Relaxed point defects in CuGePS (R3m)

Each is one defect in a periodic cell, named by the atoms that it adds and removes. Nearby atoms may have rearranged, and its site needn't be the most stable one. Unless it was free, the lattice is the bulk crystal's, which may come from another functional.

One S vacancy (Cu12Ge12P12S11, charge -2), loosely relaxed in r2SCAN:
47
Lattice="-7.4944 2.1635 -6.1542 -1.8736 -7.5721 -6.1542 -9.368 1.0817 6.1542" pbc="T T T"
Ge -9.395 -3.242 -9.353
P -7.533 -4.349 -8.391
P -11.168 -4.326 -8.349
Cu -15.024 -4.299 -6.23
Cu -11.425 -4.202 -6.168
Cu -7.326 -4.223 -6.201
Cu -5.647 -1.115 -6.155
Cu -9.36 -1.025 -6.192
Cu -3.787 -4.338 -6.149
Cu -13.108 -1.079 -6.123
S -13.13 -5.414 -5.436
S -5.657 -5.438 -5.385
S -14.996 -2.162 -5.42
S -7.54 -2.169 -5.389
S -11.209 -2.137 -5.38
S -9.304 1.121 -5.441
Ge -9.394 -5.405 -3.777
Ge -13.054 -5.434 -3.171
Ge -14.972 -2.164 -3.184
Ge -11.253 -2.194 -3.162
Ge -3.793 -2.191 -3.195
Ge -13.155 1.094 -3.163
Ge -9.357 1.088 -3.193
Ge -5.623 1.052 -3.2
Ge -5.643 -5.431 -3.128
Ge -7.52 -2.174 -3.134
P -7.648 -6.438 -2.323
P -9.401 -3.384 -2.32
P -1.896 -3.236 -2.253
P -11.277 -0.011 -2.254
P -13.092 -3.241 -2.215
P -5.589 -3.225 -2.185
P -14.977 0.01 -2.222
P -3.749 -0.021 -2.249
P -7.458 0.058 -2.21
Cu -11.153 -6.446 -0.051
Cu -9.373 -3.282 -0.074
Cu -7.477 -0.25 -0.037
Cu -11.258 -0.002 -0.039
Cu -3.698 -0.012 -0.032
S -11.259 -4.306 0.744
S -13.131 -1.093 0.744
S -9.383 -1.085 0.719
S -14.974 2.135 0.743
S -5.581 -1.066 0.771
Ge -9.358 -1.021 2.983
P -9.165 1.193 3.863

One P vacancy (Cu12Ge12P11S12, charge -3), loosely relaxed in r2SCAN:
47
Lattice="-7.4944 2.1635 -6.1542 -1.8736 -7.5721 -6.1542 -9.368 1.0817 6.1542" pbc="T T T"
Ge -7.561 -6.055 -9.267
Ge -9.025 -3.519 -9.264
P -11.23 -4.333 -8.435
Cu -15.029 -4.286 -6.211
Cu -11.271 -4.318 -6.208
Cu -9.367 -1.056 -6.238
Cu -7.492 -4.315 -5.672
S -9.395 -5.425 -5.479
S -5.59 -5.407 -5.47
S -7.486 -2.121 -5.467
S -13.14 -5.397 -5.442
S -11.227 -2.157 -5.445
S -14.956 -2.146 -5.417
S -9.377 1.084 -5.447
Ge -13.168 -5.402 -3.209
Ge -9.407 -5.433 -3.233
Ge -5.594 -5.417 -3.228
Ge -11.268 -2.191 -3.226
Ge -7.494 -2.138 -3.225
Ge -3.687 -2.128 -3.208
Ge -13.15 1.07 -3.226
Ge -9.381 1.07 -3.219
Ge -15.265 -2.327 -3.141
P -7.496 -6.476 -2.267
P -9.359 -3.259 -2.26
P -1.877 -3.342 -2.31
P -13.121 -3.227 -2.263
P -5.596 -3.228 -2.268
P -14.976 -0.019 -2.265
P -11.26 -0.011 -2.256
P -7.491 0.011 -2.275
P -3.835 0.048 -2.31
Cu -11.216 -6.481 -0.058
Cu -3.731 0.004 -0.083
Cu -9.361 -3.306 -0.049
Cu -13.048 -3.238 -0.03
Cu -5.614 -3.239 -0.044
Cu -11.24 0.004 -0.034
Cu -7.509 -0.034 -0.048
Cu -14.958 0.061 -0.032
S -13.123 -1.081 0.72
S -9.38 -1.112 0.714
S -5.608 -1.068 0.708
S -11.219 -4.358 0.771
S -14.997 2.203 0.769
Ge -9.388 -1.13 2.947
P -9.412 1.057 3.902

One Cu vacancy (Cu11Ge12P12S12, charge -1), relaxed in r2SCAN:
47
Lattice="-7.4944 2.1635 -6.1542 -1.8736 -7.5721 -6.1542 -9.368 1.0817 6.1542" pbc="T T T"
Ge -9.368 -3.248 -9.423
P -11.234 -4.335 -8.394
P -7.495 -4.325 -8.393
Cu -15.037 -4.353 -6.159
Cu -11.241 -4.329 -6.167
Cu -7.482 -4.319 -6.175
Cu -9.358 -1.036 -6.155
S -13.131 -5.402 -5.438
S -9.362 -5.406 -5.439
S -5.613 -5.399 -5.43
S -14.978 -2.166 -5.434
S -11.228 -2.162 -5.426
S -7.483 -2.16 -5.432
S -9.301 1.118 -5.449
Ge -9.365 1.075 -3.273
Ge -5.618 1.084 -3.269
Ge -13.094 -5.439 -3.221
Ge -9.4 -5.436 -3.223
Ge -5.617 -5.414 -3.219
Ge -14.987 -2.172 -3.22
Ge -11.246 -2.164 -3.212
Ge -7.503 -2.168 -3.221
Ge -3.733 -2.166 -3.223
Ge -13.122 1.07 -3.214
P -7.499 -6.493 -2.233
P -13.107 -3.262 -2.223
P -9.373 -3.263 -2.23
P -1.863 -3.252 -2.231
P -5.614 -3.24 -2.237
P -15.002 0.001 -2.225
P -11.231 0.006 -2.23
P -7.487 0.002 -2.243
P -3.748 -0.001 -2.234
Cu -13.049 -3.266 0.008
Cu -9.405 -3.281 0
Cu -5.606 -3.239 -0.015
Cu -11.229 -0.001 -0.007
Cu -7.486 0.002 -0.016
Cu -3.698 -0.006 -0.004
Cu -14.979 0.067 0.007
S -11.229 -4.435 0.711
S -13.12 -1.085 0.717
S -9.361 -1.103 0.717
S -5.604 -1.073 0.725
S -15.079 2.226 0.713
Ge -9.379 -1.048 2.934
P -9.366 1.085 3.977

One Ge vacancy (Cu12Ge11P12S12, charge -4), loosely relaxed in r2SCAN:
47
Lattice="-7.4944 2.1635 -6.1542 -1.8736 -7.5721 -6.1542 -9.368 1.0817 6.1542" pbc="T T T"
Ge -9.385 -3.282 -9.355
P -11.277 -4.318 -8.373
P -7.464 -4.312 -8.361
Cu -14.958 -4.318 -6.276
Cu -11.179 -4.374 -6.177
Cu -7.56 -4.361 -6.168
Cu -9.373 -1.086 -6.163
S -9.367 -5.42 -5.454
S -14.977 -2.155 -5.452
S -13.126 -5.389 -5.416
S -5.617 -5.382 -5.44
S -11.241 -2.186 -5.392
S -7.473 -2.171 -5.438
S -9.369 1.08 -5.396
Ge -13.036 -5.482 -3.181
Ge -5.718 -5.464 -3.202
Ge -11.105 -2.249 -3.159
Ge -7.59 -2.223 -3.199
Ge -3.771 -2.18 -3.187
Ge -14.944 -2.148 -3.239
Ge -9.386 1.066 -3.159
Ge -5.652 1.08 -3.2
Ge -13.114 1.233 -3.158
P -7.697 -6.317 -2.345
P -9.317 -3.511 -2.337
P -14.981 0.034 -2.254
P -13.072 -3.265 -2.249
P -5.635 -3.257 -2.239
P -1.874 -3.268 -2.235
P -11.269 -0.022 -2.248
P -7.5 -0.042 -2.218
P -3.761 0.006 -2.231
Cu -9.37 -3.237 -0.112
Cu -13.087 -3.24 -0.018
Cu -5.591 -3.234 -0.009
Cu -14.972 0.012 -0.021
Cu -11.207 0.024 -0.028
Cu -3.754 0 -0.004
Cu -7.503 0.058 -0.022
S -11.224 -4.351 0.732
S -13.102 -1.078 0.747
S -9.365 -1.107 0.736
S -14.979 2.178 0.734
S -5.633 -1.079 0.763
Ge -9.389 -0.986 2.971
P -9.222 1.158 3.842
Cu -9.382 1.052 6.064

One Ge vacancy (Cu12Ge11P12S12, charge -3, atomic moments summing to 0.8 μB), relaxed in r2SCAN:
47
Lattice="-7.4944 2.1635 -6.1542 -1.8736 -7.5721 -6.1542 -9.368 1.0817 6.1542" pbc="T T T"
Ge -9.375 -3.274 -9.376
P -11.258 -4.331 -8.389
P -7.46 -4.313 -8.379
Cu -14.965 -4.309 -6.268
Cu -11.182 -4.409 -6.176
Cu -7.538 -4.356 -6.163
Cu -9.376 -1.101 -6.157
Cu -13.094 -1.083 -6.137
S -9.358 -5.411 -5.475
S -13.14 -5.394 -5.411
S -5.604 -5.389 -5.413
S -14.996 -2.164 -5.431
S -11.244 -2.201 -5.399
S -7.472 -2.165 -5.409
S -9.373 1.074 -5.412
Ge -13.04 -5.483 -3.178
Ge -5.712 -5.464 -3.174
Ge -11.093 -2.241 -3.163
Ge -7.583 -2.223 -3.169
Ge -3.764 -2.173 -3.189
Ge -14.934 -2.138 -3.219
Ge -9.409 1.054 -3.184
Ge -5.645 1.083 -3.222
Ge -13.104 1.239 -3.166
P -7.683 -6.327 -2.344
P -9.315 -3.497 -2.338
P -11.291 -0.033 -2.251
P -13.062 -3.259 -2.248
P -5.634 -3.261 -2.222
P -1.869 -3.274 -2.235
P -14.971 0.044 -2.25
P -7.503 -0.019 -2.238
P -3.766 0.016 -2.229
Cu -9.355 -3.234 -0.108
Cu -13.084 -3.239 -0.016
Cu -14.975 0.014 -0.016
Cu -11.209 0.024 -0.025
Cu -3.766 0 0.004
Cu -7.521 0.083 -0.029
S -11.218 -4.353 0.711
S -13.099 -1.074 0.741
S -9.368 -1.107 0.739
S -14.985 2.187 0.711
S -5.648 -1.081 0.753
Ge -9.391 -0.989 2.971
P -9.244 1.145 3.835
Cu -9.391 1.052 6.062

One interstitial S atom (Cu12Ge12P12S13, charge -2), loosely relaxed in r2SCAN:
49
Lattice="-7.4944 2.1635 -6.1542 -1.8736 -7.5721 -6.1542 -9.368 1.0817 6.1542" pbc="T T T"
Ge -9.318 -3.264 -9.417
P -11.187 -4.288 -8.492
P -7.451 -4.369 -8.417
Cu -15.082 -4.266 -6.317
Cu -11.234 -4.295 -6.314
Cu -7.461 -4.355 -6.207
Cu -13.153 -1.15 -6.197
Cu -5.599 -1.179 -6.165
Cu -9.36 -1.122 -6.21
Cu -7.42 2.054 -5.854
S -13.215 -5.331 -5.674
S -9.38 -5.397 -5.557
S -5.604 -5.468 -5.51
S -15.061 -2.172 -5.478
S -7.504 -2.201 -5.434
S -11.254 -2.145 -5.427
S -9.393 1.026 -5.394
Ge -12.313 -4.932 -3.702
Ge -5.675 -5.53 -3.277
Ge -9.802 -5.293 -3.347
Ge -14.968 -2.22 -3.264
Ge -3.868 -2.286 -3.216
Ge -7.521 -2.213 -3.219
Ge -11.251 -1.972 -3.202
Ge -13.225 1.104 -3.154
Ge -9.365 1.087 -3.192
Ge -5.607 0.986 -3.14
P -7.678 -6.422 -2.381
P -5.688 -3.376 -2.263
P -1.901 -3.273 -2.275
P -9.431 -3.183 -2.265
P -13.046 -3.148 -2.31
P -15.01 -0.134 -2.238
P -7.527 -0.051 -2.215
P -11.268 0.127 -2.206
P -3.952 -0.258 -2.066
Cu -13.09 -3.294 -0.082
Cu -9.404 -3.189 -0.05
Cu -11.267 0.027 0.002
Cu -7.542 -0.006 -0.002
Cu -3.882 -0.108 0.172
S -11.224 -4.373 0.677
S -13.098 -1.153 0.722
S -5.74 -1.177 0.794
S -9.424 -1.055 0.769
S -14.884 2.043 0.829
Ge -9.327 -1.115 3.002
S -11.186 1.079 3.937
P -8.584 0.651 4.31

One interstitial P atom (Cu12Ge12P13S12, charge +1), loosely relaxed in r2SCAN:
49
Lattice="-7.4944 2.1635 -6.1542 -1.8736 -7.5721 -6.1542 -9.368 1.0817 6.1542" pbc="T T T"
Ge -9.386 -3.212 -9.318
P -7.406 -4.234 -8.486
P -11.286 -4.31 -8.355
Cu -6.774 -3.983 -6.352
S -8.298 -5.739 -6.186
Cu -15.181 -4.289 -6.156
Cu -5.687 -1.123 -6.153
Cu -11.587 -4.216 -6.149
Cu -9.419 -1.065 -6.146
Cu -7.597 2.161 -6.036
S -14.992 -2.129 -5.521
S -13.363 -5.385 -5.356
S -5.362 -5.435 -5.379
S -7.577 -2.159 -5.415
S -11.275 -2.133 -5.398
S -9.446 1.064 -5.366
P -10.034 -5.484 -5.279
Ge -14.965 -2.085 -3.327
Ge -5.632 -5.385 -3.193
Ge -7.548 -2.205 -3.208
Ge -11.278 -2.139 -3.179
Ge -3.787 -2.127 -3.195
Ge -13.159 1.098 -3.169
Ge -9.424 1.077 -3.163
Ge -5.684 1.085 -3.178
Ge -13.199 -5.381 -3.146
Ge -9.492 -5.412 -3.058
P -7.536 -6.464 -2.222
P -13.146 -3.192 -2.227
P -9.421 -3.211 -2.172
P -5.641 -3.225 -2.234
P -1.924 -3.217 -2.194
P -7.564 -0.068 -2.222
P -15.029 0.025 -2.221
P -11.286 0.021 -2.176
P -3.814 0.02 -2.17
Cu -12.969 -3.153 -0.014
Cu -9.375 -3.207 0.04
Cu -5.605 -3.247 -0.037
Cu -11.308 0.056 0.036
Cu -7.628 -0.06 0.128
Cu -3.815 -0.004 0.052
S -11.203 -4.331 0.78
S -9.485 -1.071 0.791
S -5.668 -1.147 0.774
S -13.156 -1.038 0.753
S -15.099 2.124 0.763
Ge -9.431 -1.032 3.025
P -9.485 1.098 4.069

One interstitial P atom (Cu12Ge12P13S12, charge +3), loosely relaxed in r2SCAN:
49
Lattice="-7.4944 2.1635 -6.1542 -1.8736 -7.5721 -6.1542 -9.368 1.0817 6.1542" pbc="T T T"
Ge -9.393 -3.171 -9.457
P -7.489 -4.228 -8.528
P -11.228 -4.288 -8.442
P -7.43 -6.418 -6.413
Cu -14.986 -4.284 -6.16
Cu -11.329 -4.217 -6.211
Cu -7.548 -4.148 -6.243
Cu -13.107 -1.151 -6.217
Cu -9.363 -1.026 -6.237
S -13.112 -5.389 -5.509
S -15.011 -2.11 -5.509
S -11.211 -2.098 -5.488
S -7.488 -2.062 -5.487
S -9.314 1.109 -5.489
S -9.467 -5.284 -5.419
S -5.586 -5.349 -5.426
Ge -13.07 -5.36 -3.305
Ge -7.512 -2.15 -3.266
Ge -3.734 -2.164 -3.307
Ge -14.962 -2.083 -3.305
Ge -11.26 -2.124 -3.266
Ge -9.404 1.122 -3.268
Ge -5.614 1.131 -3.292
Ge -9.387 -5.353 -3.155
Ge -13.114 1.108 -3.154
Ge -5.635 -5.379 -3.15
P -3.696 0.015 -2.383
P -13.126 -3.206 -2.321
P -9.387 -3.177 -2.258
P -5.617 -3.196 -2.29
P -1.864 -3.196 -2.294
P -14.996 0.041 -2.257
P -11.233 0.021 -2.253
P -7.518 0.03 -2.323
P -7.508 -6.451 -2.232
Cu -13.056 -3.165 -0.099
Cu -3.658 -0.082 -0.098
Cu -11.212 -6.432 -0.043
Cu -9.393 -3.196 -0.049
Cu -11.245 0.014 -0.045
Cu -7.527 0.026 0.006
Cu -14.971 0.061 -0.046
S -11.263 -4.286 0.648
S -13.134 -1.052 0.643
S -5.602 -1.167 0.736
S -9.373 -1.044 0.685
S -14.982 2.211 0.664
Ge -9.357 -1.03 2.902
P -9.375 1.122 3.902

One interstitial P atom (Cu12Ge12P13S12, charge -1), loosely relaxed in r2SCAN:
49
Lattice="-7.4944 2.1635 -6.1542 -1.8736 -7.5721 -6.1542 -9.368 1.0817 6.1542" pbc="T T T"
Ge -9.354 -3.16 -9.367
P -7.547 -4.349 -8.368
P -11.306 -4.05 -8.377
Cu -14.982 -4.376 -6.187
Cu -11.212 -4.254 -6.156
Cu -7.502 -4.329 -6.156
Cu -9.273 -1.039 -6.193
Cu -3.712 -4.323 -6.115
Cu -13.1 -1.102 -5.922
S -5.615 -5.424 -5.516
S -7.452 -2.162 -5.463
S -13.07 -5.365 -5.446
S -9.374 -5.396 -5.419
S -14.988 -2.224 -5.353
S -9.336 1.096 -5.421
S -11.15 -2.145 -5.271
Ge -5.826 -5.558 -3.329
Ge -7.608 -2.135 -3.261
Ge -3.444 -2.013 -3.299
Ge -9.383 -5.407 -3.199
Ge -13.062 -5.323 -3.235
Ge -13.092 0.969 -3.227
Ge -5.612 1.065 -3.222
Ge -9.337 1.226 -3.189
Ge -15.031 -2.226 -3.15
Ge -11.261 -2.155 -3.089
P -1.607 -3.163 -2.276
P -3.655 0.083 -2.279
P -7.594 -6.672 -2.25
P -13.114 -3.224 -2.17
P -9.414 -3.247 -2.188
P -14.915 -0.064 -2.216
P -7.461 0.008 -2.242
P -11.165 0.054 -2.224
P -6.378 -3.687 -2.108
P -4.333 -3.316 -1.74
Cu -3.687 -0.018 -0.068
Cu -11.228 -6.472 -0.029
Cu -9.327 -3.249 0.031
Cu -14.931 0.01 -0.002
Cu -7.435 0.029 -0.028
Cu -11.153 0.052 -0.019
S -11.209 -4.316 0.732
S -13.042 -1.056 0.668
S -9.302 -1.074 0.703
S -5.582 -1.069 0.722
S -14.989 2.166 0.717
Ge -9.175 -1.054 2.911
P -9.348 1.114 3.912

One interstitial P atom (Cu12Ge12P13S12, charge -3), loosely relaxed in r2SCAN:
49
Lattice="-7.4944 2.1635 -6.1542 -1.8736 -7.5721 -6.1542 -9.368 1.0817 6.1542" pbc="T T T"
Ge -9.365 -3.122 -9.334
P -11.255 -4.188 -8.387
P -7.561 -4.253 -8.32
Cu -14.989 -4.418 -6.171
Cu -11.178 -4.292 -6.163
Cu -9.255 -1.044 -6.171
Cu -7.49 -4.343 -6.112
Cu -13.089 -1.192 -5.903
S -7.446 -2.16 -5.517
S -13.056 -5.377 -5.435
S -9.354 -5.428 -5.377
S -5.604 -5.422 -5.429
S -9.342 1.087 -5.428
S -15.014 -2.259 -5.321
S -11.136 -2.18 -5.271
Ge -4.404 -1.76 -3.467
Ge -6.872 -1.937 -3.392
Ge -13.083 0.94 -3.251
Ge -5.785 -5.562 -3.215
Ge -13.068 -5.349 -3.218
Ge -9.328 1.16 -3.2
Ge -5.617 1.221 -3.153
Ge -9.385 -5.398 -3.146
Ge -11.141 -2.261 -3.068
Ge -15.023 -2.216 -3.119
P -1.788 -3.179 -2.26
P -14.952 -0.02 -2.3
P -3.698 0.143 -2.281
P -7.594 -6.707 -2.245
P -9.213 -3.251 -2.221
P -13.097 -3.227 -2.178
P -11.157 0.002 -2.247
P -7.439 0.064 -2.234
P -6.396 -3.737 -1.972
P -4.213 -3.253 -1.786
Cu -14.929 0.012 -0.127
Cu -3.695 0.002 -0.064
Cu -11.227 -6.473 -0.032
Cu -9.343 -3.265 -0.001
Cu -13.087 -3.233 0.033
Cu -7.434 0.014 -0.018
Cu -11.129 0.052 -0.045
S -13.02 -1.034 0.614
S -9.304 -1.088 0.69
S -5.57 -1.115 0.692
S -11.214 -4.319 0.755
S -15.005 2.16 0.767
Ge -9.335 -1.116 2.911
P -9.359 1.076 3.903

One interstitial P atom (Cu12Ge12P13S12, charge +2, atomic moments summing to 0.6 μB), loosely relaxed in r2SCAN:
49
Lattice="-7.4944 2.1635 -6.1542 -1.8736 -7.5721 -6.1542 -9.368 1.0817 6.1542" pbc="T T T"
Ge -9.369 -3.181 -9.447
P -11.233 -4.28 -8.459
P -7.485 -4.232 -8.476
P -7.465 -6.429 -6.215
Cu -15.018 -4.286 -6.227
Cu -11.378 -4.195 -6.249
Cu -7.54 -4.17 -6.182
Cu -13.109 -1.194 -6.24
Cu -9.337 -1.017 -6.244
S -13.146 -5.37 -5.511
S -5.466 -5.282 -5.465
S -15.016 -2.13 -5.507
S -11.19 -2.088 -5.495
S -7.479 -2.069 -5.483
S -9.322 1.115 -5.487
S -9.556 -5.282 -5.437
Ge -13.084 -5.364 -3.303
Ge -14.971 -2.098 -3.3
Ge -11.25 -2.123 -3.284
Ge -7.505 -2.147 -3.267
Ge -3.732 -2.141 -3.304
Ge -9.396 1.121 -3.27
Ge -9.405 -5.353 -3.196
Ge -5.609 -5.36 -3.224
Ge -13.117 1.089 -3.189
Ge -5.618 1.128 -3.236
P -7.502 -6.448 -2.304
P -13.109 -3.201 -2.319
P -9.381 -3.183 -2.272
P -5.609 -3.202 -2.296
P -1.866 -3.196 -2.296
P -14.998 0.04 -2.263
P -11.23 0.022 -2.264
P -7.529 0.021 -2.302
P -3.698 0.018 -2.336
Cu -9.375 -3.204 -0.067
Cu -12.973 -3.126 -0.105
Cu -11.241 0.046 -0.061
Cu -14.97 0.069 -0.052
Cu -11.21 -6.443 -0.049
Cu -3.681 -0.063 -0.041
Cu -7.569 0.002 0
S -13.117 -1.018 0.648
S -11.221 -4.298 0.659
S -5.645 -1.236 0.725
S -9.403 -1.06 0.683
S -14.988 2.209 0.703
Ge -9.367 -1.035 2.897
P -9.375 1.119 3.897

One interstitial Cu atom (Cu13Ge12P12S12, charge +1), relaxed in r2SCAN:
49
Lattice="-7.4944 2.1635 -6.1542 -1.8736 -7.5721 -6.1542 -9.368 1.0817 6.1542" pbc="T T T"
Ge -9.379 -3.285 -9.386
P -11.241 -4.355 -8.381
P -7.492 -4.342 -8.396
Cu -14.989 -4.373 -6.186
Cu -7.507 -4.357 -6.19
Cu -11.237 -4.348 -6.164
Cu -13.23 -1.168 -6.151
Cu -9.22 -1.151 -6.164
S -13.116 -5.422 -5.449
S -9.371 -5.424 -5.444
S -5.615 -5.369 -5.437
S -15.047 -2.223 -5.446
S -11.23 -2.185 -5.425
S -7.429 -2.214 -5.431
S -9.352 1.073 -5.435
Ge -3.759 -2.188 -3.349
Ge -13.096 -5.426 -3.24
Ge -9.368 -5.425 -3.233
Ge -5.614 -5.445 -3.222
Ge -14.991 -2.188 -3.229
Ge -11.243 -2.178 -3.204
Ge -7.505 -2.172 -3.216
Ge -13.119 1.059 -3.208
Ge -9.368 1.06 -3.214
Ge -5.64 1.067 -3.232
P -13.115 -3.27 -2.251
P -5.606 -3.257 -2.262
P -1.892 -3.248 -2.275
P -3.74 -0.044 -2.275
P -7.492 -6.507 -2.245
P -9.366 -3.264 -2.235
P -14.994 -0.022 -2.245
P -11.235 -0.011 -2.237
P -7.497 -0.015 -2.228
Cu -3.734 -2.21 -0.668
Cu -13.089 -3.265 -0.04
Cu -9.388 -3.256 -0.02
Cu -14.973 0.007 -0.032
Cu -11.218 0 -0.025
Cu -7.51 -0.003 -0.012
Cu -3.747 0.104 -0.007
S -13.101 -1.095 0.613
S -11.248 -4.35 0.714
S -9.37 -1.104 0.709
S -5.634 -1.088 0.725
S -14.998 2.145 0.715
Ge -9.357 -1.087 2.918
P -9.358 1.069 3.911
Cu -9.351 1.075 6.121

One interstitial Ge atom (Cu12Ge13P12S12, charge +2), loosely relaxed in r2SCAN:
49
Lattice="-7.4944 2.1635 -6.1542 -1.8736 -7.5721 -6.1542 -9.368 1.0817 6.1542" pbc="T T T"
Ge -9.348 -3.299 -9.412
P -7.491 -4.356 -8.395
P -11.238 -4.325 -8.39
Cu -8.702 -0.751 -6.418
Cu -15 -4.383 -6.191
Cu -11.245 -4.399 -6.18
Cu -7.514 -4.386 -6.199
Cu -3.776 -4.35 -6.156
Cu -5.643 -1.112 -6.188
S -13.132 -5.424 -5.459
S -9.372 -5.417 -5.455
S -5.643 -5.401 -5.438
S -7.459 -2.254 -5.439
S -15.128 -2.249 -5.425
S -9.294 1.191 -5.368
S -11.398 -2.29 -5.321
Ge -13.099 -5.412 -3.257
Ge -3.755 -2.182 -3.277
Ge -5.626 1.077 -3.268
Ge -5.644 -5.458 -3.23
Ge -9.374 -5.432 -3.246
Ge -14.994 -2.197 -3.22
Ge -7.548 -2.173 -3.231
Ge -13.123 1.052 -3.162
Ge -11.278 -2.183 -3.105
Ge -9.354 1.064 -3.127
P -1.765 -3.248 -2.404
P -5.681 -3.282 -2.287
P -3.743 0.011 -2.308
P -7.505 -6.512 -2.241
P -13.14 -3.286 -2.204
P -9.382 -3.281 -2.235
P -14.996 -0.028 -2.249
P -11.243 -0.004 -2.198
P -7.466 -0.018 -2.249
Ge -3.623 -2.377 -0.333
Cu -11.139 -6.458 -0.082
Cu -9.43 -3.253 -0.034
Cu -5.859 -3.346 -0.019
Cu -11.259 -0.016 0.013
Cu -7.519 0.032 -0.043
Cu -3.79 0.075 -0.037
S -9.355 -1.094 0.614
S -11.281 -4.339 0.689
S -13.13 -1.106 0.68
S -14.993 2.117 0.684
S -5.694 -1.092 0.761
Ge -9.285 -1.077 2.805
P -9.359 1.058 3.863

P in place of one S atom (Cu12Ge12P13S11, charge -1), loosely relaxed in r2SCAN:
48
Lattice="-7.4944 2.1635 -6.1542 -1.8736 -7.5721 -6.1542 -9.368 1.0817 6.1542" pbc="T T T"
Ge -9.372 -3.264 -9.345
P -11.264 -4.318 -8.357
P -7.469 -4.311 -8.348
Cu -14.998 -4.315 -6.175
Cu -9.358 -1.074 -6.154
Cu -11.241 -4.338 -6.137
Cu -7.5 -4.332 -6.129
P -9.372 -5.408 -5.577
S -13.146 -5.403 -5.428
S -5.593 -5.397 -5.447
S -14.98 -2.155 -5.447
S -11.249 -2.152 -5.435
S -7.471 -2.15 -5.448
S -9.369 1.083 -5.41
Ge -9.371 -5.413 -3.365
Ge -13.112 -5.432 -3.217
Ge -5.63 -5.423 -3.235
Ge -14.977 -2.164 -3.233
Ge -11.237 -2.168 -3.224
Ge -7.506 -2.172 -3.235
Ge -3.748 -2.166 -3.215
Ge -13.115 1.084 -3.223
Ge -9.364 1.084 -3.193
Ge -5.636 1.088 -3.188
P -5.617 -3.249 -2.25
P -7.509 -6.483 -2.244
P -13.104 -3.258 -2.235
P -9.368 -3.265 -2.245
P -1.876 -3.252 -2.221
P -14.993 0.006 -2.235
P -11.236 0.001 -2.23
P -7.498 -0.028 -2.207
P -3.753 -0.001 -2.219
Cu -9.367 -3.257 -0.022
Cu -13.082 -3.232 -0.011
Cu -5.612 -3.241 -0.034
Cu -14.962 0.016 -0.01
Cu -11.222 0.012 -0.014
Cu -7.513 0.012 0.014
Cu -3.746 0.002 0.004
S -11.233 -4.341 0.745
S -13.102 -1.076 0.727
S -9.381 -1.11 0.728
S -5.625 -1.092 0.72
S -14.993 2.173 0.747
Ge -9.383 -1.071 2.94
P -9.354 1.089 3.918
Cu -9.368 1.076 6.135

P in place of one Cu atom (Cu11Ge12P13S12, charge +4), loosely relaxed in r2SCAN:
48
Lattice="-7.4944 2.1635 -6.1542 -1.8736 -7.5721 -6.1542 -9.368 1.0817 6.1542" pbc="T T T"
P -9.362 -5.407 -12.198
Ge -9.39 -3.3 -9.289
P -11.273 -4.323 -8.353
P -7.492 -4.323 -8.354
Cu -14.962 -4.308 -6.154
Cu -9.33 -1.079 -6.187
Cu -11.257 -4.308 -6.117
Cu -7.542 -4.343 -6.115
S -11.215 -2.125 -5.473
S -9.346 1.122 -5.544
S -13.114 -5.422 -5.427
S -9.412 -5.448 -5.399
S -5.629 -5.4 -5.445
S -14.997 -2.154 -5.45
S -7.481 -2.158 -5.441
Ge -11.226 -2.164 -3.267
Ge -3.778 -2.187 -3.254
Ge -13.105 1.092 -3.26
Ge -9.291 -5.363 -3.201
Ge -5.627 -5.391 -3.231
Ge -13.197 -5.346 -3.219
Ge -15 -2.164 -3.241
Ge -7.478 -2.176 -3.228
Ge -9.356 1.094 -3.149
Ge -5.673 1.091 -3.142
P -1.897 -3.262 -2.271
P -13.113 -3.205 -2.266
P -14.953 -0.011 -2.251
P -11.238 -0.002 -2.269
P -3.773 -0.015 -2.281
P -7.466 -6.498 -2.24
P -9.362 -3.215 -2.241
P -5.623 -3.248 -2.227
P -7.508 -0.023 -2.208
Cu -9.387 -3.267 0.003
Cu -13.16 -3.204 -0.024
Cu -5.614 -3.25 -0.011
Cu -14.963 -0.021 0
Cu -11.219 0.01 -0.032
Cu -7.492 -0.04 0.033
Cu -3.763 0.04 -0.043
S -11.298 -4.338 0.644
S -13.083 -1.072 0.674
S -9.382 -1.094 0.728
S -5.578 -1.087 0.684
S -14.97 2.139 0.659
Ge -9.355 -1.184 2.938
P -9.384 1.076 3.943

P in place of one Cu atom (Cu11Ge12P13S12, charge +2), loosely relaxed in r2SCAN:
48
Lattice="-7.4944 2.1635 -6.1542 -1.8736 -7.5721 -6.1542 -9.368 1.0817 6.1542" pbc="T T T"
Ge -9.37 -3.249 -9.248
P -7.444 -4.287 -8.368
P -11.28 -4.281 -8.327
Cu -15.097 -4.282 -6.223
Cu -7.436 -4.274 -6.17
Cu -9.34 -1.058 -6.161
Cu -11.289 -4.305 -6.113
P -7.599 2.023 -5.944
S -9.341 -5.39 -5.626
S -13.221 -5.39 -5.547
S -14.991 -2.152 -5.456
S -11.229 -2.124 -5.45
S -5.603 -5.405 -5.444
S -7.474 -2.132 -5.434
S -9.389 1.061 -5.209
Ge -9.334 -5.369 -3.439
Ge -13.122 -5.366 -3.347
Ge -5.645 -5.4 -3.232
Ge -7.495 -2.176 -3.224
Ge -3.764 -2.173 -3.224
Ge -14.963 -2.132 -3.249
Ge -11.225 -2.15 -3.242
Ge -13.102 1.104 -3.232
Ge -5.608 1.082 -3.044
Ge -9.404 1.067 -2.944
P -7.544 -6.455 -2.3
P -9.37 -3.278 -2.297
P -13.095 -3.242 -2.282
P -14.98 0.036 -2.261
P -5.622 -3.244 -2.233
P -1.849 -3.189 -2.247
P -11.3 -0.029 -2.161
P -7.48 -0.047 -2.161
P -3.668 -0.008 -2.234
Cu -9.402 -3.347 -0.062
Cu -13.089 -3.269 -0.04
Cu -5.616 -3.233 -0.024
Cu -7.489 -0.051 0.049
Cu -14.957 0.014 -0.012
Cu -11.248 -0.012 0.046
Cu -3.699 0.007 0.003
S -9.396 -1.173 0.639
S -13.12 -1.117 0.711
S -5.573 -1.082 0.713
S -11.273 -4.445 0.765
S -15.044 2.162 0.824
Ge -9.345 -1.078 2.841
P -9.316 1.154 3.579
